Relaxed structures: I4/mmm In(101) on Ibam V6Si5(110)

13 cells of In(101) on 3 of V6Si5(110), with [15-1] along [1-1-1]; the film is strained by +4.0% and −2.5% in the plane and −0.8% along its normal. The learned potential PET-MAD placed the film on the substrate, for up to three pairs of terminations. DFT then relaxed up to 6 Å on each side of the interface, with the rest of the substrate held and the rest of the film rigid, and the same atoms of each slab alone.

The interface (In65Si60V72), relaxed in r2SCAN+rVV10:
197
Lattice="-2.3965 8.7319 0 -14.3788 0 0 0 0 40.32" pbc="T T F"
Si -11.972 5.856 7.383
Si -7.179 5.856 7.383
Si -2.386 5.856 7.383
Si -11.994 3.506 7.75
Si -7.202 3.506 7.75
Si -2.409 3.506 7.75
Si -14.381 0.768 8.464
Si -9.588 0.768 8.464
Si -4.795 0.768 8.464
Si -14.379 5.385 8.47
Si -9.586 5.385 8.47
Si -4.794 5.385 8.47
V -14.384 3.085 8.856
V -9.591 3.085 8.856
V -4.798 3.085 8.856
V -15.613 7.421 8.959
V -13.138 7.418 8.959
V -10.82 7.421 8.959
V -8.345 7.418 8.959
V -6.027 7.421 8.959
V -3.552 7.418 8.959
V -11.983 1.527 9.37
V -7.19 1.527 9.37
V -2.397 1.527 9.37
V -11.986 4.894 9.704
V -7.193 4.894 9.704
V -2.4 4.894 9.704
V -14.381 0.764 10.939
V -9.588 0.764 10.939
V -4.795 0.764 10.939
Si -14.379 8.179 10.942
Si -9.586 8.179 10.942
Si -4.793 8.179 10.942
Si -13.187 3.185 11.001
Si -10.782 3.185 11.002
Si -8.394 3.185 11.001
Si -5.989 3.185 11.002
Si -3.601 3.185 11.001
Si -1.196 3.185 11.002
V -14.38 5.545 11.115
V -9.587 5.545 11.115
V -4.794 5.545 11.115
Si -11.981 6.834 11.101
Si -7.188 6.834 11.101
Si -2.395 6.834 11.101
V -11.985 1.44 12.268
V -7.192 1.44 12.268
V -2.399 1.44 12.268
V -11.984 4.836 12.741
V -7.191 4.836 12.741
V -2.398 4.836 12.741
V -14.379 3.3 13.149
V -9.586 3.3 13.149
V -4.793 3.3 13.149
V -15.577 7.603 13.094
V -13.181 7.603 13.094
V -10.784 7.603 13.094
V -8.388 7.603 13.094
V -5.991 7.603 13.094
V -3.595 7.603 13.094
Si -14.379 0.96 13.342
Si -9.586 0.96 13.342
Si -4.793 0.96 13.342
Si -14.379 5.588 13.812
Si -9.586 5.588 13.812
Si -4.793 5.588 13.812
Si -11.982 2.775 14.196
Si -7.189 2.775 14.196
Si -2.397 2.775 14.196
Si -11.982 0.393 14.546
Si -7.189 0.393 14.546
Si -2.397 0.393 14.546
Si -11.982 6.312 14.93
Si -7.189 6.312 14.93
Si -2.397 6.312 14.93
Si -14.373 2.211 15.37
Si -9.591 2.212 15.373
Si -4.791 2.21 15.373
V -13.188 4.303 15.635
V -10.774 4.305 15.637
V -8.394 4.3 15.644
V -5.983 4.302 15.645
V -3.601 4.303 15.644
V -1.191 4.301 15.642
V -11.992 8.606 15.629
V -7.183 8.602 15.585
V -2.388 8.607 15.644
V -9.598 7.084 16.043
V -4.792 7.075 16.046
V -14.388 7.107 16.069
V -11.983 1.687 16.493
V -7.197 1.711 16.48
V -2.381 1.702 16.485
V -7.185 6.313 17.548
V -2.395 6.305 17.548
V -11.975 6.303 17.552
Si -11.973 3.73 17.744
Si -14.383 5.103 17.659
Si -9.579 5.104 17.667
Si -4.796 5.089 17.676
Si -8.392 8.653 17.718
Si -5.986 8.668 17.733
V -14.381 2.395 17.786
V -9.582 2.392 17.797
V -4.808 2.407 17.801
Si -7.195 3.729 17.771
Si -2.396 3.728 17.766
Si -15.578 8.679 17.846
Si -13.18 8.677 17.825
Si -10.778 8.68 17.781
Si -3.596 8.668 17.804
V -4.826 7.013 19.227
V -11.975 1.735 19.295
V -7.12 1.655 19.273
V -2.425 1.668 19.263
V -14.364 6.992 19.268
V -9.582 7.032 19.255
V -13.181 4.422 19.718
V -10.772 4.406 19.731
V -4.814 0.035 19.77
V -15.568 4.42 19.757
V -8.391 4.429 19.766
V -5.983 4.391 19.762
V -3.614 4.384 19.764
V -9.502 0.053 19.93
V -0.078 0.053 19.986
Si -11.968 6.465 20.15
Si -7.179 6.475 20.141
Si -2.419 6.457 20.137
Si -4.782 2.317 20.302
Si -14.385 2.376 20.256
Si -9.557 2.367 20.267
In -14.316 8.668 21.551
In -9.292 8.674 21.637
In -5.047 8.698 21.57
In -11.914 3.134 21.997
In -14.303 5.571 21.995
In -9.532 5.629 21.998
In -7.243 3.263 22.093
In -2.405 3.338 22.075
In -4.847 5.48 22.059
In -9.44 0.961 22.72
In -14.402 1.441 22.859
In -2.399 7.178 22.897
In -11.861 5.65 23.822
In -3.887 1.488 23.924
In -6.254 7.128 24.031
In -6.583 0.132 24.729
In -6.221 3.222 24.894
In -8.779 5.836 24.931
In -12.51 0.07 25.026
In -9.306 2.857 24.994
In -14.752 5.753 25.018
In -12.489 3.042 25.108
In -3.824 5.163 25.073
In -1.417 2.947 25.183
In -11.969 8.176 25.293
In -3.87 8.482 25.37
In -5.422 0.159 27.837
In -11.137 0.831 27.837
In -2.473 1.502 27.837
In -8.187 2.174 27.837
In -13.902 2.846 27.837
In -5.238 3.517 27.837
In -10.952 4.189 27.837
In -2.288 4.861 27.837
In -8.003 5.532 27.837
In -13.717 6.204 27.837
In -5.053 6.876 27.837
In -10.768 7.548 27.837
In -16.483 8.219 27.837
In -9.232 0.577 30.435
In -0.568 1.248 30.435
In -6.282 1.92 30.435
In -11.997 2.592 30.435
In -3.333 3.264 30.435
In -9.047 3.935 30.435
In -14.762 4.607 30.435
In -6.098 5.279 30.435
In -11.813 5.95 30.435
In -3.148 6.622 30.435
In -8.863 7.294 30.435
In -14.578 7.965 30.435
In -5.914 8.637 30.435
In -7.324 0.326 33.114
In -13.039 0.998 33.114
In -4.375 1.669 33.114
In -10.089 2.341 33.114
In -1.425 3.013 33.114
In -7.14 3.684 33.114
In -12.854 4.356 33.114
In -4.19 5.028 33.114
In -9.905 5.699 33.114
In -15.619 6.371 33.114
In -6.955 7.043 33.114
In -12.67 7.715 33.114
In -4.006 8.386 33.114

The strained slab of I4/mmm In(101) alone (In65), relaxed in r2SCAN+rVV10:
65
Lattice="-2.3965 8.7319 0 -14.3788 0 0 0 0 24" pbc="T T F"
In -9.197 0.641 6.648
In -0.531 1.309 6.647
In -6.247 1.984 6.647
In -11.961 2.655 6.647
In -3.296 3.324 6.648
In -9.011 4 6.648
In -14.727 4.669 6.647
In -6.061 5.342 6.648
In -11.777 6.012 6.647
In -3.112 6.684 6.647
In -8.829 7.358 6.648
In -14.54 8.026 6.647
In -5.879 8.699 6.647
In -7.078 0.275 9.35
In -12.791 0.943 9.349
In -4.128 1.618 9.35
In -9.844 2.289 9.349
In -1.177 2.96 9.349
In -6.894 3.633 9.35
In -12.607 4.303 9.35
In -3.944 4.976 9.349
In -9.658 5.648 9.35
In -15.374 6.318 9.35
In -6.709 6.991 9.35
In -12.423 7.661 9.35
In -3.76 8.334 9.35
In -5.22 0.007 12
In -10.935 0.679 12
In -2.271 1.35 12
In -7.986 2.022 12
In -13.7 2.694 12
In -5.036 3.365 12
In -10.751 4.037 12
In -2.087 4.709 12
In -7.801 5.38 12
In -13.516 6.052 12
In -4.852 6.724 12
In -10.566 7.396 12
In -16.281 8.067 12
In -9.03 0.425 14.598
In -0.366 1.096 14.598
In -6.081 1.768 14.598
In -11.795 2.44 14.598
In -3.131 3.111 14.598
In -8.846 3.783 14.598
In -14.56 4.455 14.598
In -5.896 5.127 14.598
In -11.611 5.798 14.598
In -2.947 6.47 14.598
In -8.661 7.142 14.598
In -14.376 7.813 14.598
In -5.712 8.485 14.598
In -7.122 0.174 17.278
In -12.837 0.846 17.278
In -4.173 1.517 17.278
In -9.887 2.189 17.278
In -1.223 2.861 17.278
In -6.938 3.532 17.278
In -12.653 4.204 17.278
In -3.988 4.876 17.278
In -9.703 5.547 17.278
In -15.418 6.219 17.278
In -6.754 6.891 17.278
In -12.468 7.562 17.278
In -3.804 8.234 17.278

The interface (In65Si60V72), relaxed in r2SCAN+rVV10:
197
Lattice="-2.3965 8.7319 0 -14.3788 0 0 0 0 38.4" pbc="T T F"
Si -14.378 4.029 6.577
Si -9.585 4.029 6.577
Si -4.792 4.029 6.577
Si -14.379 8.625 6.724
Si -9.585 8.625 6.724
Si -4.793 8.625 6.724
V -14.385 6.312 7.134
V -9.592 6.312 7.134
V -4.799 6.312 7.134
V -13.234 1.94 7.211
V -10.731 1.941 7.211
V -8.441 1.94 7.211
V -5.939 1.941 7.211
V -3.648 1.94 7.211
V -1.146 1.941 7.211
V -11.981 4.67 7.683
V -7.188 4.67 7.683
V -2.395 4.67 7.683
V -11.982 8.053 7.705
V -7.189 8.053 7.705
V -2.396 8.053 7.705
V -14.383 3.926 9.099
V -9.591 3.926 9.099
V -4.797 3.926 9.099
Si -11.984 2.611 9.177
Si -7.191 2.611 9.177
Si -2.398 2.611 9.177
Si -15.589 6.398 9.187
Si -13.173 6.397 9.184
Si -10.796 6.398 9.187
Si -8.38 6.397 9.184
Si -6.004 6.398 9.187
Si -3.587 6.397 9.184
V -11.984 0.004 9.332
V -7.191 0.004 9.332
V -2.398 0.004 9.332
Si -14.379 1.211 9.29
Si -9.586 1.211 9.29
Si -4.793 1.211 9.29
V -11.985 4.63 10.455
V -7.192 4.63 10.455
V -2.399 4.63 10.455
V -11.985 7.994 10.922
V -7.192 7.994 10.922
V -2.4 7.994 10.922
V -13.188 2.036 11.292
V -10.777 2.035 11.292
V -8.395 2.036 11.292
V -5.984 2.035 11.292
V -3.602 2.036 11.292
V -1.192 2.035 11.292
V -14.38 6.47 11.325
V -9.587 6.47 11.325
V -4.794 6.47 11.325
Si -14.38 4.134 11.55
Si -9.587 4.134 11.55
Si -4.794 4.134 11.55
Si -11.982 0.024 11.995
Si -7.189 0.024 11.995
Si -2.397 0.024 11.995
Si -11.982 5.943 12.379
Si -7.189 5.943 12.379
Si -2.397 5.943 12.379
Si -11.982 3.561 12.729
Si -7.189 3.561 12.729
Si -2.397 3.561 12.729
Si -14.379 0.748 13.113
Si -9.586 0.748 13.113
Si -4.793 0.748 13.113
Si -14.379 5.376 13.583
Si -9.586 5.376 13.583
Si -4.793 5.376 13.583
V -14.379 3.036 13.777
V -9.586 3.036 13.777
V -4.793 3.036 13.777
V -15.577 7.465 13.831
V -13.181 7.465 13.831
V -10.784 7.465 13.831
V -8.388 7.465 13.831
V -5.991 7.465 13.831
V -3.595 7.465 13.831
V -11.988 1.493 14.203
V -7.192 1.5 14.194
V -2.397 1.485 14.185
V -11.987 4.898 14.667
V -7.182 4.891 14.663
V -2.392 4.891 14.664
V -14.378 0.737 15.801
V -9.59 0.739 15.779
V -4.791 0.734 15.768
Si -13.18 3.102 15.919
Si -10.782 3.108 15.913
Si -8.386 3.109 15.913
Si -5.988 3.106 15.919
Si -3.592 3.103 15.905
Si -1.194 3.094 15.902
Si -14.377 8.22 15.905
Si -9.596 8.234 15.874
Si -4.799 8.211 15.864
V -14.371 5.524 16.024
V -9.586 5.544 16
V -4.785 5.542 16.014
Si -11.991 6.908 16.001
Si -7.173 6.894 15.989
Si -2.384 6.896 15.993
V -2.393 1.44 17.283
V -7.196 1.48 17.344
V -11.967 1.486 17.36
V -11.973 4.803 17.43
V -7.192 4.789 17.449
V -2.381 4.776 17.435
V -14.407 3.178 18.035
V -9.582 3.187 18.043
V -4.756 3.21 18.047
V -10.766 7.571 18.026
V -8.391 7.587 17.992
V -5.984 7.59 18.025
V -3.62 7.586 17.992
V -15.575 7.534 18.052
V -13.187 7.549 18.074
Si -4.787 0.928 18.332
Si -14.368 0.893 18.409
Si -9.589 0.909 18.358
Si -14.376 5.455 18.535
Si -9.546 5.493 18.458
Si -4.825 5.5 18.495
Si -2.405 2.877 19.231
Si -12.039 3.038 19.257
Si -7.125 2.965 19.28
Si -12.049 0.431 19.604
Si -7.114 0.387 19.567
Si -2.365 0.444 19.577
In -11.758 5.739 20.147
In -7.233 5.856 20.109
In -2.675 6.032 20.157
In -9.475 3.062 20.813
In -14.558 3.447 20.798
In -4.692 3.371 20.811
In -11.89 8.545 20.953
In -6.999 8.586 21.032
In -0.228 0.091 21.299
In -14.397 6.74 21.256
In -12.132 2.047 21.952
In -6.893 1.709 22.103
In -9.422 5.759 22.158
In -5.205 6.093 22.389
In -2.335 4.432 22.721
In -11.482 7.642 23.798
In -3.112 0.365 23.927
In -11.47 4.349 23.921
In -9.268 2.122 23.994
In -14.816 2.195 23.96
In -4.678 2.993 23.992
In -8.379 7.999 24.028
In -14.232 5.595 24.128
In -2.888 7.302 24.081
In -12.042 0.084 24.189
In -7.297 4.758 24.192
In -13.967 0.426 26.735
In -5.303 1.098 26.735
In -11.017 1.769 26.735
In -2.353 2.441 26.735
In -8.068 3.113 26.735
In -13.783 3.784 26.735
In -5.118 4.456 26.735
In -10.833 5.128 26.735
In -2.169 5.8 26.735
In -7.883 6.471 26.735
In -13.598 7.143 26.735
In -4.934 7.815 26.735
In -10.649 8.486 26.735
In -10.157 0.008 29.333
In -1.493 0.68 29.333
In -7.208 1.351 29.333
In -12.922 2.023 29.333
In -4.258 2.695 29.333
In -9.973 3.367 29.333
In -1.309 4.038 29.333
In -7.023 4.71 29.333
In -12.738 5.382 29.333
In -4.074 6.053 29.333
In -9.789 6.725 29.333
In -15.503 7.397 29.333
In -6.839 8.068 29.333
In -12.065 0.259 32.013
In -3.401 0.931 32.013
In -9.115 1.602 32.013
In -14.83 2.274 32.013
In -6.166 2.946 32.013
In -11.88 3.617 32.013
In -3.216 4.289 32.013
In -8.931 4.961 32.013
In -14.646 5.633 32.013
In -5.981 6.304 32.013
In -11.696 6.976 32.013
In -3.032 7.647 32.013
In -8.747 8.319 32.013
